Relaxed crystal structures

B4CS4 (I-4), relaxed in r2SCAN:
{"group": "I-4", "cell": {"a": 6.835, "c": 4.369}, "sites": [["C", "2a", 0, 0, 0], ["B", "8g", 0.1746, 0.9112, 0.2192], ["S", "8g", 0.2053, 0.4001, 0.994]]}

IrB3S3 (R3m), relaxed in r2SCAN:
{"group": "R3m", "cell": {"a": 6.567, "c": 6.87}, "sites": [["Ir", "3a", 0, 0, 0], ["B", "9b", 0.1602, 0.8398, 0.1668], ["S", "9b", 0.827, 0.173, 0.7796]]}

SiB4S4 (I-4), relaxed in r2SCAN:
{"group": "I-4", "cell": {"a": 7.206, "c": 4.611}, "sites": [["Si", "2a", 0, 0, 0], ["B", "8g", 0.1983, 0.8924, 0.2647], ["S", "8g", 0.2018, 0.3941, 0.9791]]}

B5P3S3 (Pmm2), relaxed in r2SCAN:
{"group": "Pmm2", "cell": {"a": 3.192, "b": 9.569, "c": 4.596}, "sites": [["S", "1c", 0.5, 0, 0.28], ["B", "2h", 0.5, 0.1638, 0.5006], ["S", "2g", 0, 0.168, 0.7561], ["B", "2g", 0, 0.3339, -0.0087], ["P", "2h", 0.5, 0.3305, 0.2426], ["B", "1d", 0.5, 0.5, 0.4918], ["P", "1b", 0, 0.5, 0.7427]]}

IrB3S3 (R-3), relaxed in r2SCAN:
{"group": "R-3", "cell": {"a": 8.318, "c": 8.485}, "sites": [["Ir", "6c", 0, 0, 0.2426], ["B", "18f", 0.7493, 0.9544, 0.1309], ["S", "18f", 0.2826, 0.0489, 0.3715]]}

Tl3BS3 (C2/c), relaxed in r2SCAN:
{"group": "C2/c", "cell": {"a": 12.511, "b": 7.191, "c": 9.151, "beta": 111.3}, "sites": [["Tl", "4c", 0.25, 0.25, 0], ["Tl", "8f", 0.102, 0.216, 0.4958], ["B", "4e", 0, 0.5792, 0.25], ["S", "4e", 0, 0.833, 0.25], ["S", "8f", 0.1128, 0.4524, 0.2087]]}
